Relaxed structures: P63mc AlN(10-10) on F-43m BN(111)A

3 cells of AlN(10-10) on 8 of BN(111)A, with [0001] along [10-1]; the film is strained by +2.7% and −5.0% in the plane and +0.9% along its normal. The learned potential PET-MAD placed the film on the substrate, for up to three pairs of terminations. DFT then relaxed up to 6 Å on each side of the interface, with the rest of the substrate held and the rest of the film rigid, and the same atoms of each slab alone.

The interface (42 Al, 72 B and 114 N atoms), relaxed in r2SCAN+rVV10:
228
Lattice="5.1061 0 0 0 8.8441 0 0 0 50.4" pbc="T T F"
B 5.101 2.946 6.906
B 2.548 7.369 6.906
N 0 0 7.622
N 1.203 2.256 7.607
N 3.9 2.254 7.598
N 0 4.34 7.602
N 2.553 4.422 7.622
N 1.347 6.676 7.598
N 3.756 6.678 7.607
N 2.554 8.762 7.602
B 1.224 0.707 8.001
B 3.884 0.707 7.998
B 2.553 3.011 8.001
B 1.331 5.129 7.998
B 3.777 5.129 8.001
B 0 7.433 8.001
B 0.011 2.956 8.47
B 2.563 7.378 8.47
N 1.284 0.735 9.726
N 3.827 0.738 9.726
N 2.552 2.942 9.726
N 1.274 5.16 9.726
N 3.837 5.157 9.726
N 5.105 7.364 9.726
N 5.104 2.949 9.88
N 2.551 7.37 9.88
B 2.557 1.473 10.238
B 0.003 5.895 10.238
B 0.001 1.437 10.281
B 1.307 3.703 10.284
B 3.797 3.699 10.285
B 2.554 5.859 10.281
B 1.244 8.121 10.285
B 3.86 8.125 10.284
N 0 1.474 11.836
N 2.553 1.474 11.836
N 1.276 3.685 11.836
N 3.83 3.685 11.836
N 0 5.896 11.836
N 2.553 5.896 11.836
N 1.276 8.107 11.836
N 3.83 8.107 11.836
B 0 0 12.357
B 2.553 0 12.357
B 1.276 2.211 12.357
B 3.83 2.211 12.357
B 0 4.422 12.357
B 2.553 4.422 12.357
B 1.276 6.633 12.357
B 3.83 6.633 12.357
N 0 0 13.921
N 2.553 0 13.921
N 1.276 2.211 13.921
N 3.83 2.211 13.921
N 0 4.422 13.921
N 2.553 4.422 13.921
N 1.276 6.633 13.921
N 3.83 6.633 13.921
B 1.276 0.737 14.442
B 3.83 0.737 14.442
B 0 2.948 14.442
B 2.553 2.948 14.442
B 1.276 5.159 14.442
B 3.83 5.159 14.442
B 0 7.37 14.442
B 2.553 7.37 14.442
N 1.276 0.737 16.005
N 3.83 0.737 16.005
N 0 2.948 16.005
N 2.553 2.948 16.005
N 1.276 5.159 16.005
N 3.83 5.159 16.005
N 0 7.37 16.005
N 2.553 7.37 16.005
B 0 1.474 16.526
B 2.553 1.474 16.526
B 1.276 3.685 16.526
B 3.83 3.685 16.526
B 0 5.896 16.526
B 2.553 5.896 16.526
B 1.276 8.107 16.526
B 3.83 8.107 16.526
N 0 1.474 18.09
N 2.553 1.474 18.09
N 1.276 3.685 18.09
N 3.83 3.685 18.09
N 0 5.896 18.09
N 2.553 5.896 18.09
N 1.276 8.107 18.09
N 3.83 8.107 18.09
B 0 0 18.611
B 2.553 0 18.611
B 1.276 2.211 18.611
B 3.83 2.211 18.611
B 0 4.422 18.611
B 2.553 4.422 18.611
B 1.276 6.633 18.611
B 3.83 6.633 18.611
N 0 0 20.174
N 2.553 0 20.174
N 1.276 2.211 20.174
N 3.83 2.211 20.174
N 0 4.422 20.174
N 2.553 4.422 20.174
N 1.276 6.633 20.174
N 3.83 6.633 20.174
B 1.276 0.737 20.695
B 3.83 0.737 20.695
B 0 2.948 20.695
B 2.553 2.948 20.695
B 1.276 5.159 20.695
B 3.83 5.159 20.695
B 0 7.37 20.695
B 2.553 7.37 20.695
N 1.276 0.742 22.237
N 3.814 0.728 22.228
N 2.555 7.349 22.225
N 2.567 2.947 22.293
N 5.103 2.97 22.253
N 1.29 5.16 22.321
N 3.822 5.165 22.316
N 0.005 7.364 22.251
B 2.547 5.907 22.593
B 2.543 1.471 22.709
B 5.085 1.464 22.762
B 0.018 5.913 22.836
B 1.246 8.116 22.792
B 3.866 8.109 22.774
B 1.292 3.645 22.889
B 3.837 3.697 22.863
N 5.01 1.5 24.221
N 3.759 8.039 24.285
N 1.306 8.13 24.267
N 2.54 1.434 24.435
N 1.27 3.576 24.41
N 5.078 5.92 24.391
B 3.866 2.228 24.536
B 2.544 8.764 24.462
N 3.878 3.682 24.561
B 3.752 6.646 24.615
B 1.073 2.081 24.874
B 0.13 4.379 24.991
N 2.517 6.062 25.017
B 1.089 6.874 25.004
Al 2.501 4.361 25.922
N 0.844 1.597 26.436
N 0.595 4.451 26.467
N 0.784 7.26 26.514
Al 2.614 1.436 26.689
Al 2.609 7.145 26.745
Al 0.134 8.842 27.209
N 3.28 2.96 27.315
N 3.328 8.757 27.349
Al 0.06 2.992 27.399
Al 0.048 5.845 27.489
N 3.313 5.741 27.55
Al 2.641 2.964 29.128
N 0.74 8.836 29.071
N 0.729 2.946 29.157
Al 2.646 5.832 29.242
N 0.751 5.873 29.227
Al 2.654 8.811 29.189
Al 0.102 1.456 30.077
N 3.287 1.463 30.085
Al 0.088 4.4 30.128
Al 0.103 7.369 30.092
N 3.296 7.353 30.132
N 3.297 4.367 30.156
N 0.738 1.455 31.877
Al 2.645 1.454 31.892
N 0.738 4.403 31.877
Al 2.645 4.402 31.892
N 0.738 7.351 31.877
Al 2.645 7.35 31.892
Al 0.092 2.929 32.817
N 3.289 2.929 32.832
Al 0.092 5.877 32.817
N 3.289 5.877 32.832
Al 0.092 8.825 32.817
N 3.289 8.825 32.832
N 0.738 2.929 34.587
Al 2.645 2.928 34.602
N 0.738 5.877 34.587
Al 2.645 5.876 34.602
N 0.738 8.825 34.587
Al 2.645 8.824 34.602
Al 0.092 1.455 35.527
N 3.289 1.455 35.542
Al 0.092 4.403 35.527
N 3.289 4.403 35.542
Al 0.092 7.351 35.527
N 3.289 7.351 35.542
N 0.738 1.455 37.297
Al 2.645 1.454 37.311
N 0.738 4.403 37.297
Al 2.645 4.402 37.311
N 0.738 7.351 37.297
Al 2.645 7.35 37.311
Al 0.092 2.929 38.237
Al 0.092 5.877 38.237
Al 0.092 8.825 38.237
N 3.289 2.929 38.251
N 3.289 5.877 38.251
N 3.289 8.825 38.251
N 0.744 2.928 40.008
Al 2.656 2.928 40.027
N 0.744 5.876 40.008
Al 2.656 5.876 40.027
N 0.744 8.824 40.008
Al 2.656 8.824 40.027
Al 0.075 1.454 40.904
Al 0.075 4.402 40.904
Al 0.075 7.35 40.904
N 3.29 1.454 40.954
N 3.29 4.402 40.954
N 3.29 7.35 40.954
N 0.769 1.453 42.732
N 0.769 4.401 42.732
N 0.769 7.349 42.732
Al 2.678 1.453 42.81
Al 2.678 4.401 42.81
Al 2.678 7.349 42.81
Al 5.061 2.928 43.41
Al 5.061 5.876 43.41
Al 5.061 8.824 43.41
N 3.322 2.926 43.623
N 3.322 5.874 43.623
N 3.322 8.823 43.623

The strained slab of P63mc AlN(10-10) alone (42 Al and 42 N atoms), relaxed in r2SCAN+rVV10:
84
Lattice="5.1061 0 0 0 8.8441 0 0 0 30.24" pbc="T T F"
N 0.871 1.505 6.543
N 0.871 4.453 6.543
N 0.871 7.401 6.543
Al 2.608 1.505 6.768
Al 2.607 4.453 6.768
Al 2.608 7.401 6.768
Al 0.229 0.031 7.359
N 3.425 0.031 7.449
Al 0.229 2.979 7.359
N 3.425 2.979 7.449
Al 0.229 5.927 7.36
N 3.425 5.927 7.449
N 0.842 0.032 9.218
N 0.842 2.979 9.218
N 0.842 5.928 9.218
Al 2.737 0.032 9.269
Al 2.736 2.979 9.269
Al 2.737 5.927 9.269
Al 0.209 1.506 10.148
Al 0.21 4.454 10.148
Al 0.209 7.402 10.148
N 3.4 1.506 10.176
N 3.4 4.453 10.176
N 3.4 7.401 10.176
N 0.841 1.506 11.933
Al 2.749 1.506 11.948
N 0.841 4.454 11.933
Al 2.749 4.454 11.948
N 0.841 7.402 11.933
Al 2.749 7.402 11.948
Al 0.195 0.032 12.873
N 3.393 0.032 12.888
Al 0.195 2.98 12.873
N 3.393 2.98 12.888
Al 0.195 5.928 12.873
N 3.393 5.928 12.888
N 0.841 0.032 14.643
N 0.841 2.98 14.643
N 0.841 5.928 14.643
Al 2.749 0.032 14.657
Al 2.749 2.979 14.657
Al 2.749 5.928 14.657
Al 0.195 1.506 15.583
N 3.393 1.506 15.597
Al 0.195 4.454 15.583
N 3.393 4.454 15.597
Al 0.195 7.402 15.583
N 3.393 7.402 15.597
N 0.841 1.506 17.352
Al 2.749 1.506 17.367
N 0.841 4.454 17.352
Al 2.749 4.454 17.367
N 0.841 7.402 17.352
Al 2.749 7.402 17.367
Al 0.195 0.032 18.292
N 3.393 0.032 18.307
Al 0.195 2.98 18.292
N 3.393 2.98 18.307
Al 0.195 5.928 18.292
N 3.393 5.928 18.307
N 0.848 0.031 20.064
Al 2.759 0.031 20.083
N 0.848 2.979 20.064
Al 2.759 2.979 20.083
N 0.848 5.927 20.064
Al 2.759 5.927 20.083
Al 0.179 1.505 20.96
N 3.394 1.505 21.01
Al 0.179 4.453 20.96
N 3.394 4.453 21.01
Al 0.179 7.401 20.96
N 3.394 7.401 21.01
N 0.872 1.505 22.788
N 0.872 4.453 22.788
N 0.872 7.401 22.788
Al 2.782 1.505 22.866
Al 2.782 4.453 22.866
Al 2.782 7.401 22.866
Al 0.059 0.031 23.466
Al 0.059 2.979 23.466
Al 0.059 5.927 23.466
N 3.426 0.03 23.679
N 3.426 2.978 23.679
N 3.426 5.926 23.679

The interface (42 Al, 72 B and 114 N atoms), relaxed in r2SCAN+rVV10:
228
Lattice="5.1061 0 0 0 8.8441 0 0 0 50.4" pbc="T T F"
N 0.009 0.008 6.775
N 2.545 0.007 6.777
N 1.276 2.204 6.778
N 2.562 4.43 6.775
N 5.098 4.429 6.777
N 3.829 6.625 6.778
B 1.278 0.739 7.193
B 3.831 5.161 7.193
B 3.83 0.449 7.276
B 0.252 3.095 7.277
B 2.302 3.096 7.273
B 1.277 4.871 7.276
B 2.805 7.517 7.277
B 4.855 7.518 7.273
N 1.278 0.737 8.847
N 3.831 0.761 8.805
N 2.576 2.936 8.804
N 5.086 2.936 8.804
N 1.278 5.183 8.805
N 3.831 5.159 8.847
N 0.023 7.358 8.804
N 2.533 7.358 8.804
B 0.013 1.468 9.325
B 2.543 1.467 9.325
B 1.279 3.684 9.344
B 3.831 3.698 9.325
B 2.566 5.89 9.325
B 5.096 5.889 9.325
B 1.278 8.12 9.325
B 3.832 8.107 9.344
N 0 1.474 10.889
N 2.553 1.474 10.889
N 1.276 3.685 10.889
N 3.83 3.685 10.889
N 0 5.896 10.889
N 2.553 5.896 10.889
N 1.276 8.107 10.889
N 3.83 8.107 10.889
B 0 0 11.41
B 2.553 0 11.41
B 1.276 2.211 11.41
B 3.83 2.211 11.41
B 0 4.422 11.41
B 2.553 4.422 11.41
B 1.276 6.633 11.41
B 3.83 6.633 11.41
N 0 0 12.973
N 2.553 0 12.973
N 1.276 2.211 12.973
N 3.83 2.211 12.973
N 0 4.422 12.973
N 2.553 4.422 12.973
N 1.276 6.633 12.973
N 3.83 6.633 12.973
B 1.276 0.737 13.494
B 3.83 0.737 13.494
B 0 2.948 13.494
B 2.553 2.948 13.494
B 1.276 5.159 13.494
B 3.83 5.159 13.494
B 0 7.37 13.494
B 2.553 7.37 13.494
N 1.276 0.737 15.058
N 3.83 0.737 15.058
N 0 2.948 15.058
N 2.553 2.948 15.058
N 1.276 5.159 15.058
N 3.83 5.159 15.058
N 0 7.37 15.058
N 2.553 7.37 15.058
B 0 1.474 15.579
B 2.553 1.474 15.579
B 1.276 3.685 15.579
B 3.83 3.685 15.579
B 0 5.896 15.579
B 2.553 5.896 15.579
B 1.276 8.107 15.579
B 3.83 8.107 15.579
N 0 1.474 17.142
N 2.553 1.474 17.142
N 1.276 3.685 17.142
N 3.83 3.685 17.142
N 0 5.896 17.142
N 2.553 5.896 17.142
N 1.276 8.107 17.142
N 3.83 8.107 17.142
B 0 0 17.663
B 2.553 0 17.663
B 1.276 2.211 17.663
B 3.83 2.211 17.663
B 0 4.422 17.663
B 2.553 4.422 17.663
B 1.276 6.633 17.663
B 3.83 6.633 17.663
N 0 0 19.227
N 2.553 0 19.227
N 1.276 2.211 19.227
N 3.83 2.211 19.227
N 0 4.422 19.227
N 2.553 4.422 19.227
N 1.276 6.633 19.227
N 3.83 6.633 19.227
B 1.276 0.737 19.748
B 3.83 0.737 19.748
B 0 2.948 19.748
B 2.553 2.948 19.748
B 1.276 5.159 19.748
B 3.83 5.159 19.748
B 0 7.37 19.748
B 2.553 7.37 19.748
N 1.279 0.743 21.311
N 2.576 2.937 21.273
N 5.087 2.939 21.272
N 1.279 5.198 21.287
N 2.578 7.361 21.328
N 5.085 7.36 21.328
N 3.83 0.73 21.374
N 3.828 5.153 21.379
B 1.28 3.694 21.649
B 1.279 8.091 21.76
B 0.008 1.479 21.854
B 2.546 1.475 21.856
B 3.83 3.672 21.864
B 2.569 5.902 21.856
B 5.091 5.902 21.873
B 3.829 8.106 21.949
N 1.284 3.713 23.036
N 1.277 8.038 23.213
N 0.02 1.517 23.48
N 2.511 1.514 23.507
N 3.831 3.639 23.548
N 0.03 5.872 23.609
N 2.545 5.878 23.663
B 1.289 6.625 23.677
N 3.825 8.14 23.656
B 3.823 2.169 23.81
B 1.27 2.462 23.873
B 0.183 4.31 23.922
B 0.17 0.002 24
B 2.335 0.007 24.042
B 2.376 4.311 23.953
B 3.847 6.728 24.37
N 1.278 3.683 24.992
N 1.201 8.82 25.159
N 3.964 6.867 25.959
N 3.983 1.065 26.443
N 3.983 3.973 26.529
Al 0.711 7.13 26.498
Al 0.707 0.999 26.675
Al 0.678 3.954 26.689
Al 3.306 5.463 27.217
N 1.391 5.576 27.295
Al 3.28 8.462 27.284
Al 3.323 2.518 27.369
N 1.421 2.48 27.513
N 1.421 8.389 27.611
Al 0.747 5.521 29.146
N 3.936 5.529 29.069
N 3.947 8.414 29.109
Al 0.742 2.524 29.245
N 3.953 2.529 29.195
Al 0.737 8.423 29.291
Al 3.3 1.055 30.097
N 1.388 4.043 30.104
Al 3.31 4.032 30.071
Al 3.295 6.959 30.086
N 1.396 1.06 30.174
N 1.393 6.937 30.158
Al 0.739 1.065 31.897
N 3.937 1.066 31.882
Al 0.739 4.013 31.897
N 3.937 4.014 31.882
Al 0.739 6.961 31.897
N 3.937 6.962 31.882
N 1.382 2.539 32.837
Al 3.291 2.54 32.822
N 1.382 5.487 32.837
Al 3.291 5.488 32.822
N 1.382 8.435 32.837
Al 3.291 8.436 32.822
Al 0.739 2.539 34.606
N 3.937 2.54 34.592
Al 0.739 5.487 34.606
N 3.937 5.488 34.592
Al 0.739 8.435 34.606
N 3.937 8.436 34.592
N 1.382 1.065 35.547
Al 3.291 1.066 35.532
N 1.382 4.013 35.547
Al 3.291 4.014 35.532
N 1.382 6.962 35.547
Al 3.291 6.962 35.532
Al 0.739 1.065 37.316
N 3.937 1.066 37.301
Al 0.739 4.013 37.316
N 3.937 4.014 37.301
Al 0.739 6.961 37.316
N 3.937 6.962 37.301
Al 3.291 2.54 38.241
Al 3.291 5.488 38.241
Al 3.291 8.436 38.241
N 1.382 2.539 38.256
N 1.382 5.487 38.256
N 1.382 8.435 38.256
Al 0.749 2.539 40.032
N 3.943 2.539 40.013
Al 0.749 5.487 40.032
N 3.943 5.487 40.013
Al 0.749 8.435 40.032
N 3.943 8.435 40.013
Al 3.275 1.065 40.909
Al 3.275 4.013 40.909
Al 3.275 6.961 40.909
N 1.384 1.065 40.959
N 1.384 4.013 40.959
N 1.384 6.961 40.959
N 3.968 1.064 42.737
N 3.968 4.012 42.737
N 3.968 6.96 42.737
Al 0.771 1.064 42.815
Al 0.771 4.012 42.815
Al 0.771 6.96 42.815
Al 3.154 2.539 43.415
Al 3.154 5.487 43.415
Al 3.154 8.435 43.415
N 1.416 2.537 43.628
N 1.416 5.485 43.628
N 1.416 8.433 43.628
